Relaxed structures: Hf2CSe

Biaxial strain was applied to Hf2CSe in the (0001) plane. Positive strain is tensile. Indices refer to the conventional cell of the ordered crystal (P63/mmc). The atoms and the rest of the lattice relaxed, so that the only stress is the imposed one.

Hf2CSe (P63/mmc), relaxed in r2SCAN (VASP):
{"group": "P6_3/mmc", "cell": {"a": 3.43, "c": 12.389}, "sites": [["C", "2a", 0, 0, 0], ["Hf", "4f", "1/3", "2/3", 0.5943], ["Se", "2c", "1/3", "2/3", 0.25]]}

Hf2CSe (P63/mmc), relaxed in PBEsol (GPAW):
{"group": "P6_3/mmc", "cell": {"a": 3.403, "c": 12.369}, "sites": [["C", "2a", 0, 0, 0], ["Hf", "4f", "1/3", "2/3", 0.5954], ["Se", "2c", "1/3", "2/3", 0.25]]}

Hf2CSe (P63/mmc), relaxed in SCAN (VASP):
{"group": "P6_3/mmc", "cell": {"a": 3.413, "c": 12.342}, "sites": [["C", "2a", 0, 0, 0], ["Hf", "4f", "1/3", "2/3", 0.5941], ["Se", "2c", "1/3", "2/3", 0.25]]}

Hf2CSe (P63/mmc), +0.8% biaxial strain in the (0001) plane, relaxed in r2SCAN (VASP):
{"group": "P6_3/mmc", "cell": {"a": 3.457, "c": 12.33}, "sites": [["C", "2a", 0, 0, 0], ["Hf", "4f", "1/3", "2/3", 0.5941], ["Se", "2c", "1/3", "2/3", 0.25]]}

Hf2CSe (P63/mmc), +0.8% biaxial strain in the (0001) plane, relaxed in PBEsol (GPAW):
{"group": "P6_3/mmc", "cell": {"a": 3.43, "c": 12.302}, "sites": [["C", "2a", 0, 0, 0], ["Hf", "4f", "1/3", "2/3", 0.5952], ["Se", "2c", "1/3", "2/3", 0.25]]}

Hf2CSe (P63/mmc), +0.8% biaxial strain in the (0001) plane, relaxed in SCAN (VASP):
{"group": "P6_3/mmc", "cell": {"a": 3.44, "c": 12.284}, "sites": [["C", "2a", 0, 0, 0], ["Hf", "4f", "1/3", "2/3", 0.5939], ["Se", "2c", "1/3", "2/3", 0.25]]}

Hf2CSe (P63/mmc), +1.6% biaxial strain in the (0001) plane, relaxed in r2SCAN (VASP):
{"group": "P6_3/mmc", "cell": {"a": 3.485, "c": 12.273}, "sites": [["C", "2a", 0, 0, 0], ["Hf", "4f", "1/3", "2/3", 0.594], ["Se", "2c", "1/3", "2/3", 0.25]]}

Hf2CSe (P63/mmc), +1.6% biaxial strain in the (0001) plane, relaxed in PBEsol (GPAW):
{"group": "P6_3/mmc", "cell": {"a": 3.457, "c": 12.238}, "sites": [["C", "2a", 0, 0, 0], ["Hf", "4f", "1/3", "2/3", 0.595], ["Se", "2c", "1/3", "2/3", 0.25]]}

Hf2CSe (P63/mmc), +1.6% biaxial strain in the (0001) plane, relaxed in SCAN (VASP):
{"group": "P6_3/mmc", "cell": {"a": 3.467, "c": 12.227}, "sites": [["C", "2a", 0, 0, 0], ["Hf", "4f", "1/3", "2/3", 0.5937], ["Se", "2c", "1/3", "2/3", 0.25]]}

Hf2CSe (P63/mmc), +2.4% biaxial strain in the (0001) plane, relaxed in r2SCAN (VASP):
{"group": "P6_3/mmc", "cell": {"a": 3.512, "c": 12.217}, "sites": [["C", "2a", 0, 0, 0], ["Hf", "4f", "1/3", "2/3", 0.5939], ["Se", "2c", "1/3", "2/3", 0.25]]}

Hf2CSe (P63/mmc), +2.4% biaxial strain in the (0001) plane, relaxed in PBEsol (GPAW):
{"group": "P6_3/mmc", "cell": {"a": 3.484, "c": 12.175}, "sites": [["C", "2a", 0, 0, 0], ["Hf", "4f", "1/3", "2/3", 0.5948], ["Se", "2c", "1/3", "2/3", 0.25]]}

Hf2CSe (P63/mmc), +2.4% biaxial strain in the (0001) plane, relaxed in SCAN (VASP):
{"group": "P6_3/mmc", "cell": {"a": 3.494, "c": 12.172}, "sites": [["C", "2a", 0, 0, 0], ["Hf", "4f", "1/3", "2/3", 0.5936], ["Se", "2c", "1/3", "2/3", 0.25]]}

Hf2CSe (P63/mmc), +2.4% biaxial strain in the (0001) plane, other dimensions held, relaxed in r2SCAN (VASP):
{"group": "P6_3/mmc", "cell": {"a": 3.512, "c": 12.389}, "sites": [["C", "2a", 0, 0, 0], ["Hf", "4f", "1/3", "2/3", 0.5934], ["Se", "2c", "1/3", "2/3", 0.25]]}

Hf2CSe (P63/mmc), +2.4% biaxial strain in the (0001) plane, other dimensions held, relaxed in PBEsol (GPAW):
{"group": "P6_3/mmc", "cell": {"a": 3.484, "c": 12.368}, "sites": [["C", "2a", 0, 0, 0], ["Hf", "4f", "1/3", "2/3", 0.5943], ["Se", "2c", "1/3", "2/3", 0.25]]}

Hf2CSe (P63/mmc), +2.4% biaxial strain in the (0001) plane, other dimensions held, relaxed in SCAN (VASP):
{"group": "P6_3/mmc", "cell": {"a": 3.494, "c": 12.343}, "sites": [["C", "2a", 0, 0, 0], ["Hf", "4f", "1/3", "2/3", 0.5931], ["Se", "2c", "1/3", "2/3", 0.25]]}
